Relaxed surfaces of LaPtSi2Ge (Imm2)

Miller indices refer to the conventional cell with roughly a = 4.4 Å, b = 4.4 Å, c = 9.8 Å. A slab's termination, or an adsorbate's site, needn't be the most stable one. Unless it was free, the lattice is the bulk crystal's, which may come from another functional.

A (100) slab (4 Ge, 4 La, 4 Pt and 8 Si atoms), relaxed in RPBE:
20
Lattice="4.4175 0 0 0 9.7907 0 0 0 22.4391" pbc="T T F"
Ge 2.209 7.313 7.637
Si 2.209 2.393 7.942
Si 0 5.911 7.931
Pt 0 3.496 7.979
La 0 9.74 8.048
Si 2.209 0.918 10.057
Ge 0 2.274 10.1
La 2.209 4.889 10.101
Si 0 7.186 10.112
Pt 2.209 8.28 10.11
Si 2.209 2.291 12.327
Pt 0 3.384 12.329
Ge 2.209 7.169 12.339
La 0 9.784 12.339
Si 0 5.813 12.382
La 2.209 4.845 14.391
Si 2.209 1.015 14.508
Si 0 7.289 14.497
Pt 2.209 8.391 14.46
Ge 0 2.418 14.802

A (100) slab with H added as an adsorbate (8 Ge, 1 H, 8 La, 8 Pt and 16 Si atoms), relaxed in RPBE with the first 20 atoms held:
41
Lattice="8.835 0 0 0 9.7907 0 0 0 22.4391" pbc="T T F"
Ge 2.209 7.313 6.387
Ge 6.626 7.313 6.387
Si 2.209 2.393 6.692
Si 6.626 2.393 6.692
Pt 0 3.496 6.729
Pt 4.418 3.496 6.729
Si 0 5.911 6.681
Si 4.418 5.911 6.681
La 0 9.74 6.798
La 4.418 9.74 6.798
Si 2.209 0.918 8.807
Si 6.626 0.918 8.807
Ge 0 2.274 8.85
Ge 4.418 2.274 8.85
La 2.209 4.889 8.851
La 6.626 4.889 8.851
Si 0 7.186 8.862
Si 4.418 7.186 8.862
Pt 2.209 8.28 8.86
Pt 6.626 8.28 8.86
Si 2.209 2.295 11.026
Si 6.626 2.294 11.07
Pt 0.005 3.387 11.084
Pt 4.413 3.387 11.084
Si 0 5.82 11.121
Si 4.418 5.82 11.121
Ge 2.208 7.205 11.134
Ge 6.627 7.158 11.086
La 4.42 9.768 11.076
La 8.833 9.769 11.076
La 2.209 4.811 13.138
La 6.626 4.839 13.13
Si 2.209 0.995 13.204
Si 6.627 0.994 13.231
Pt 6.627 8.376 13.218
Si 4.43 7.276 13.257
Si 8.823 7.277 13.259
Pt 2.209 8.364 13.355
Ge 0.007 2.372 13.539
Ge 4.411 2.371 13.54
H 2.212 8.621 14.953

A (100) slab with H added as an adsorbate (8 Ge, 1 H, 8 La, 8 Pt and 16 Si atoms), relaxed in RPBE with the first 20 atoms held:
41
Lattice="8.835 0 0 0 9.7907 0 0 0 22.4391" pbc="T T F"
Ge 2.209 7.313 6.387
Ge 6.626 7.313 6.387
Si 2.209 2.393 6.692
Si 6.626 2.393 6.692
Pt 0 3.496 6.729
Pt 4.418 3.496 6.729
Si 0 5.911 6.681
Si 4.418 5.911 6.681
La 0 9.74 6.798
La 4.418 9.74 6.798
Si 2.209 0.918 8.807
Si 6.626 0.918 8.807
Ge 0 2.274 8.85
Ge 4.418 2.274 8.85
La 2.209 4.889 8.851
La 6.626 4.889 8.851
Si 0 7.186 8.862
Si 4.418 7.186 8.862
Pt 2.209 8.28 8.86
Pt 6.626 8.28 8.86
Si 2.213 2.292 11.085
Si 6.622 2.292 11.085
Pt 0 3.37 11.083
Pt 4.417 3.396 11.083
Si 0 5.781 11.119
Si 4.418 5.836 11.085
Ge 2.161 7.149 11.084
Ge 6.675 7.149 11.084
La 0 9.779 11.08
La 4.418 9.762 11.085
Si 2.207 0.992 13.248
Si 6.629 0.993 13.248
La 2.226 4.841 13.15
La 6.609 4.841 13.15
Si 0 7.293 13.178
Pt 2.222 8.359 13.224
Pt 6.612 8.359 13.224
Si 4.417 7.389 13.433
Ge 0 2.396 13.548
Ge 4.417 2.386 13.532
H 4.418 5.918 14.137

A (100) slab with CH3 added as an adsorbate (1 C, 8 Ge, 3 H, 8 La, 8 Pt and 16 Si atoms), relaxed in RPBE with the first 20 atoms held:
44
Lattice="8.835 0 0 0 9.7907 0 0 0 22.4391" pbc="T T F"
Ge 2.209 7.313 6.387
Ge 6.626 7.313 6.387
Si 2.209 2.393 6.692
Si 6.626 2.393 6.692
Pt 0 3.496 6.729
Pt 4.418 3.496 6.729
Si 0 5.911 6.681
Si 4.418 5.911 6.681
La 0 9.74 6.798
La 4.418 9.74 6.798
Si 2.209 0.918 8.807
Si 6.626 0.918 8.807
Ge 0 2.274 8.85
Ge 4.418 2.274 8.85
La 2.209 4.889 8.851
La 6.626 4.889 8.851
Si 0 7.186 8.862
Si 4.418 7.186 8.862
Pt 2.209 8.28 8.86
Pt 6.626 8.28 8.86
Si 0 5.822 11.04
La 4.417 0.004 11.069
Si 2.209 2.308 11.062
Si 6.626 2.308 11.062
Pt 0 3.389 11.073
Pt 4.417 3.413 11.077
Si 4.418 5.864 11.111
Ge 2.148 7.196 11.124
Ge 6.687 7.196 11.124
La 0 9.748 11.159
La 2.216 4.892 13.098
La 6.619 4.892 13.098
Si 4.418 7.356 13.155
Si 2.222 1.065 13.263
Si 6.613 1.065 13.263
Pt 2.167 8.459 13.258
Pt 6.668 8.459 13.258
Ge 0 2.484 13.56
Ge 4.418 2.453 13.557
Si 0 7.992 14.178
C 0 8.138 16.103
H 8.829 9.206 16.376
H 0.899 7.685 16.545
H 7.941 7.675 16.545

A (100) slab with CH3 added as an adsorbate (1 C, 8 Ge, 3 H, 8 La, 8 Pt and 16 Si atoms), relaxed in RPBE with the first 20 atoms held:
44
Lattice="8.835 0 0 0 9.7907 0 0 0 22.4391" pbc="T T F"
Ge 2.209 7.313 6.387
Ge 6.626 7.313 6.387
Si 2.209 2.393 6.692
Si 6.626 2.393 6.692
Pt 0 3.496 6.729
Pt 4.418 3.496 6.729
Si 0 5.911 6.681
Si 4.418 5.911 6.681
La 0 9.74 6.798
La 4.418 9.74 6.798
Si 2.209 0.918 8.807
Si 6.626 0.918 8.807
Ge 0 2.274 8.85
Ge 4.418 2.274 8.85
La 2.209 4.889 8.851
La 6.626 4.889 8.851
Si 0 7.186 8.862
Si 4.418 7.186 8.862
Pt 2.209 8.28 8.86
Pt 6.626 8.28 8.86
Si 2.209 2.296 11.026
Si 6.626 2.292 11.065
Pt 0.004 3.388 11.082
Pt 4.413 3.388 11.082
Si 0.006 5.82 11.115
Si 4.412 5.82 11.114
Ge 6.627 7.152 11.082
La 0 9.764 11.076
La 4.418 9.764 11.077
Ge 2.21 7.229 11.159
La 2.209 4.803 13.136
La 6.626 4.828 13.122
Si 2.209 0.995 13.184
Si 6.627 0.998 13.228
Si 4.439 7.26 13.235
Si 8.813 7.26 13.236
Pt 6.627 8.378 13.211
Pt 2.208 8.347 13.409
Ge 0.011 2.372 13.538
Ge 4.407 2.372 13.538
C 2.207 8.545 15.572
H 1.312 9.089 15.896
H 3.104 9.083 15.898
H 2.202 7.552 16.04

A (100) slab (8 Ge, 8 La, 8 Pt and 16 Si atoms), relaxed in RPBE with the first 20 atoms held:
40
Lattice="8.835 0 0 0 9.7907 0 0 0 22.4391" pbc="T T F"
Ge 2.209 7.313 6.387
Ge 6.626 7.313 6.387
Si 2.209 2.393 6.692
Si 6.626 2.393 6.692
Pt 0 3.496 6.729
Pt 4.418 3.496 6.729
Si 0 5.911 6.681
Si 4.418 5.911 6.681
La 0 9.74 6.798
La 4.418 9.74 6.798
Si 2.209 0.918 8.807
Si 6.626 0.918 8.807
Ge 0 2.274 8.85
Ge 4.418 2.274 8.85
La 2.209 4.889 8.851
La 6.626 4.889 8.851
Si 0 7.186 8.862
Si 4.418 7.186 8.862
Pt 2.209 8.28 8.86
Pt 6.626 8.28 8.86
Si 2.209 2.295 11.081
Si 6.626 2.295 11.081
Pt 0 3.383 11.08
Pt 4.418 3.385 11.08
Si 0 5.811 11.116
Si 4.418 5.814 11.118
Ge 2.208 7.164 11.086
Ge 6.627 7.164 11.086
La 0 9.783 11.079
La 4.418 9.783 11.079
La 2.208 4.831 13.129
La 6.627 4.831 13.129
Si 0 7.301 13.237
Si 4.418 7.299 13.24
Pt 2.21 8.391 13.203
Pt 6.625 8.391 13.203
Si 2.209 1.015 13.251
Si 6.626 1.015 13.251
Ge 0 2.397 13.539
Ge 4.418 2.399 13.54
